Relaxed structures: Sr3Ag2Zn2P4

In Sr3Ag2Zn2P4, one P atom in 12 (3-fold site) was replaced by As, Sb or Te. All runs used one cell of 33 atoms, in which the atoms and the lattice relaxed.

Sr3Ag2Zn2P4 (P-3m1), relaxed in r2SCAN+D3(BJ):
{"group": "P-3m1", "cell": {"a": 4.267, "c": 15.228}, "sites": [["Ag", "2d", "1/3", "2/3", 0.8614], ["P", "2d", "1/3", "2/3", 0.1373], ["P", "2d", "1/3", "2/3", 0.6019], ["Sr", "1a", 0, 0, 0], ["Sr", "2c", 0, 0, 0.2759], ["Zn", "2d", "1/3", "2/3", 0.4408]]}

Sr3Ag2Zn2P4 (P-3m1), relaxed in HSE06:
{"group": "P-3m1", "cell": {"a": 4.303, "c": 15.381}, "sites": [["Ag", "2d", "1/3", "2/3", 0.1383], ["P", "2d", "1/3", "2/3", 0.3976], ["P", "2d", "1/3", "2/3", 0.8627], ["Sr", "1a", 0, 0, 0], ["Sr", "2c", 0, 0, 0.2751], ["Zn", "2d", "1/3", "2/3", 0.5586]]}

As substituting for P (3-fold site) in Sr3Ag2Zn2P4 (P-3m1), 1 in 12, relaxed in r2SCAN:
{"group": "P31m", "cell": {"a": 7.458, "c": 15.382}, "sites": [["Ag", "1a", 0, 0, 0.139], ["Ag", "2b", "1/3", "2/3", 0.1394], ["Ag", "3c", 0, 0.3422, 0.8612], ["As", "1a", 0, 0, 0.8628], ["P", "1a", 0, 0, 0.3985], ["P", "2b", "1/3", "2/3", 0.3984], ["P", "2b", "1/3", "2/3", 0.8626], ["P", "3c", 0, 0.3333, 0.6008], ["P", "3c", 0, 0.3334, 0.1381], ["Sr", "3c", 0, 0.6661, 0.0011], ["Sr", "3c", 0, 0.6665, 0.7229], ["Sr", "3c", 0, 0.6668, 0.2762], ["Zn", "1a", 0, 0, 0.5582], ["Zn", "2b", "1/3", "2/3", 0.5581], ["Zn", "3c", 0, 0.3334, 0.4411]]}

As substituting for P (3-fold site) in Sr3Ag2Zn2P4 (P-3m1), 1 in 12, relaxed in PBEsol:
{"group": "P31m", "cell": {"a": 7.376, "c": 15.206}, "sites": [["Ag", "1a", 0, 0, 0.1397], ["Ag", "2b", "1/3", "2/3", 0.1403], ["Ag", "3c", 0, 0.3422, 0.8604], ["As", "1a", 0, 0, 0.8629], ["P", "1a", 0, 0, 0.3981], ["P", "2b", "1/3", "2/3", 0.3979], ["P", "2b", "1/3", "2/3", 0.8627], ["P", "3c", 0, 0.3333, 0.6012], ["P", "3c", 0, 0.3334, 0.138], ["Sr", "3c", 0, 0.6659, 0.0013], ["Sr", "3c", 0, 0.6665, 0.722], ["Sr", "3c", 0, 0.6669, 0.2771], ["Zn", "1a", 0, 0, 0.5592], ["Zn", "2b", "1/3", "2/3", 0.559], ["Zn", "3c", 0, 0.3334, 0.44]]}

As substituting for P (3-fold site) in Sr3Ag2Zn2P4 (P-3m1), 1 in 12, relaxed in HSE06:
{"group": "P31m", "cell": {"a": 7.48, "c": 15.391}, "sites": [["Ag", "1a", 0, 0, 0.1386], ["Ag", "2b", "1/3", "2/3", 0.1391], ["Ag", "3c", 0, 0.3417, 0.8616], ["As", "1a", 0, 0, 0.863], ["P", "1a", 0, 0, 0.3975], ["P", "2b", "1/3", "2/3", 0.3974], ["P", "2b", "1/3", "2/3", 0.8627], ["P", "3c", 0, 0.3333, 0.6018], ["P", "3c", 0, 0.3334, 0.1379], ["Sr", "3c", 0, 0.6659, 0.0011], ["Sr", "3c", 0, 0.6663, 0.7237], ["Sr", "3c", 0, 0.6669, 0.2754], ["Zn", "1a", 0, 0, 0.5582], ["Zn", "2b", "1/3", "2/3", 0.558], ["Zn", "3c", 0, 0.3334, 0.4411]]}

Sb substituting for P (3-fold site) in Sr3Ag2Zn2P4 (P-3m1), 1 in 12, relaxed in r2SCAN:
{"group": "P31m", "cell": {"a": 7.508, "c": 15.444}, "sites": [["Ag", "1a", 0, 0, 0.1394], ["Ag", "2b", "1/3", "2/3", 0.1423], ["Ag", "3c", 0, 0.3538, 0.861], ["P", "1a", 0, 0, 0.3984], ["P", "2b", "1/3", "2/3", 0.3979], ["P", "2b", "1/3", "2/3", 0.8625], ["P", "3c", 0, 0.3327, 0.599], ["P", "3c", 0, 0.3332, 0.1399], ["Sb", "1a", 0, 0, 0.8634], ["Sr", "3c", 0, 0.661, 0.0046], ["Sr", "3c", 0, 0.6629, 0.7195], ["Sr", "3c", 0, 0.668, 0.2771], ["Zn", "1a", 0, 0, 0.5572], ["Zn", "2b", "1/3", "2/3", 0.5561], ["Zn", "3c", 0, 0.3334, 0.4404]]}

Sb substituting for P (3-fold site) in Sr3Ag2Zn2P4 (P-3m1), 1 in 12, relaxed in PBEsol:
{"group": "P31m", "cell": {"a": 7.427, "c": 15.259}, "sites": [["Ag", "1a", 0, 0, 0.1397], ["Ag", "2b", "1/3", "2/3", 0.1431], ["Ag", "3c", 0, 0.354, 0.8602], ["P", "1a", 0, 0, 0.3979], ["P", "2b", "1/3", "2/3", 0.3973], ["P", "2b", "1/3", "2/3", 0.8625], ["P", "3c", 0, 0.3327, 0.5995], ["P", "3c", 0, 0.3332, 0.1399], ["Sb", "1a", 0, 0, 0.8637], ["Sr", "3c", 0, 0.6608, 0.0048], ["Sr", "3c", 0, 0.6633, 0.7188], ["Sr", "3c", 0, 0.6681, 0.2776], ["Zn", "1a", 0, 0, 0.5583], ["Zn", "2b", "1/3", "2/3", 0.5572], ["Zn", "3c", 0, 0.3335, 0.4392]]}

Sb substituting for P (3-fold site) in Sr3Ag2Zn2P4 (P-3m1), 1 in 12, relaxed in HSE06:
{"group": "P31m", "cell": {"a": 7.53, "c": 15.453}, "sites": [["Ag", "1a", 0, 0, 0.1386], ["Ag", "2b", "1/3", "2/3", 0.1419], ["Ag", "3c", 0, 0.3532, 0.8614], ["P", "1a", 0, 0, 0.3974], ["P", "2b", "1/3", "2/3", 0.3968], ["P", "2b", "1/3", "2/3", 0.8626], ["P", "3c", 0, 0.3328, 0.6001], ["P", "3c", 0, 0.3333, 0.1397], ["Sb", "1a", 0, 0, 0.8637], ["Sr", "3c", 0, 0.6609, 0.0044], ["Sr", "3c", 0, 0.6628, 0.7204], ["Sr", "3c", 0, 0.6681, 0.2763], ["Zn", "1a", 0, 0, 0.5572], ["Zn", "2b", "1/3", "2/3", 0.5561], ["Zn", "3c", 0, 0.3335, 0.4405]]}

Te substituting for P (3-fold site) in Sr3Ag2Zn2P4 (P-3m1), 1 in 12, relaxed in r2SCAN:
{"group": "P31m", "cell": {"a": 7.535, "c": 15.349}, "sites": [["Ag", "1a", 0, 0, 0.142], ["Ag", "2b", "1/3", "2/3", 0.145], ["Ag", "3c", 0, 0.3616, 0.8595], ["P", "1a", 0, 0, 0.3988], ["P", "2b", "1/3", "2/3", 0.3986], ["P", "2b", "1/3", "2/3", 0.8638], ["P", "3c", 0, 0.3316, 0.5984], ["P", "3c", 0, 0.3326, 0.1379], ["Sr", "3c", 0, 0.6596, 0.0082], ["Sr", "3c", 0, 0.6612, 0.7132], ["Sr", "3c", 0, 0.6676, 0.2808], ["Te", "1a", 0, 0, 0.8617], ["Zn", "1a", 0, 0, 0.5573], ["Zn", "2b", "1/3", "2/3", 0.5564], ["Zn", "3c", 0, 0.3329, 0.4394]]}

Te substituting for P (3-fold site) in Sr3Ag2Zn2P4 (P-3m1), 1 in 12, relaxed in PBEsol:
{"group": "P31m", "cell": {"a": 7.442, "c": 15.201}, "sites": [["Ag", "1a", 0, 0, 0.1421], ["Ag", "2b", "1/3", "2/3", 0.1451], ["Ag", "3c", 0, 0.36, 0.8594], ["P", "1a", 0, 0, 0.3986], ["P", "2b", "1/3", "2/3", 0.3982], ["P", "2b", "1/3", "2/3", 0.8632], ["P", "3c", 0, 0.3319, 0.5987], ["P", "3c", 0, 0.3327, 0.1384], ["Sr", "3c", 0, 0.6599, 0.0079], ["Sr", "3c", 0, 0.6616, 0.714], ["Sr", "3c", 0, 0.6677, 0.2803], ["Te", "1a", 0, 0, 0.8617], ["Zn", "1a", 0, 0, 0.5584], ["Zn", "2b", "1/3", "2/3", 0.5576], ["Zn", "3c", 0, 0.3331, 0.4383]]}

Te substituting for P (3-fold site) in Sr3Ag2Zn2P4 (P-3m1), 1 in 12, relaxed in r2SCAN+D3(BJ):
{"group": "P31m", "cell": {"a": 7.491, "c": 15.194}, "sites": [["Ag", "1a", 0, 0, 0.1419], ["Ag", "2b", "1/3", "2/3", 0.145], ["Ag", "3c", 0, 0.3606, 0.8595], ["P", "1a", 0, 0, 0.3984], ["P", "2b", "1/3", "2/3", 0.3982], ["P", "2b", "1/3", "2/3", 0.8639], ["P", "3c", 0, 0.3317, 0.5989], ["P", "3c", 0, 0.3326, 0.1377], ["Sr", "3c", 0, 0.6596, 0.0079], ["Sr", "3c", 0, 0.6613, 0.7138], ["Sr", "3c", 0, 0.6677, 0.2804], ["Te", "1a", 0, 0, 0.862], ["Zn", "1a", 0, 0, 0.558], ["Zn", "2b", "1/3", "2/3", 0.5572], ["Zn", "3c", 0, 0.333, 0.4387]]}

Te substituting for P (3-fold site) in Sr3Ag2Zn2P4 (P-3m1), 1 in 12, relaxed in HSE06:
{"group": "P31m", "cell": {"a": 7.551, "c": 15.372}, "sites": [["Ag", "1a", 0, 0, 0.1415], ["Ag", "2b", "1/3", "2/3", 0.1448], ["Ag", "3c", 0, 0.3602, 0.8599], ["P", "1a", 0, 0, 0.3979], ["P", "2b", "1/3", "2/3", 0.3976], ["P", "2b", "1/3", "2/3", 0.8638], ["P", "3c", 0, 0.3318, 0.5994], ["P", "3c", 0, 0.3326, 0.1376], ["Sr", "3c", 0, 0.6592, 0.0083], ["Sr", "3c", 0, 0.661, 0.7139], ["Sr", "3c", 0, 0.6678, 0.2803], ["Te", "1a", 0, 0, 0.8619], ["Zn", "1a", 0, 0, 0.5572], ["Zn", "2b", "1/3", "2/3", 0.5563], ["Zn", "3c", 0, 0.333, 0.4396]]}
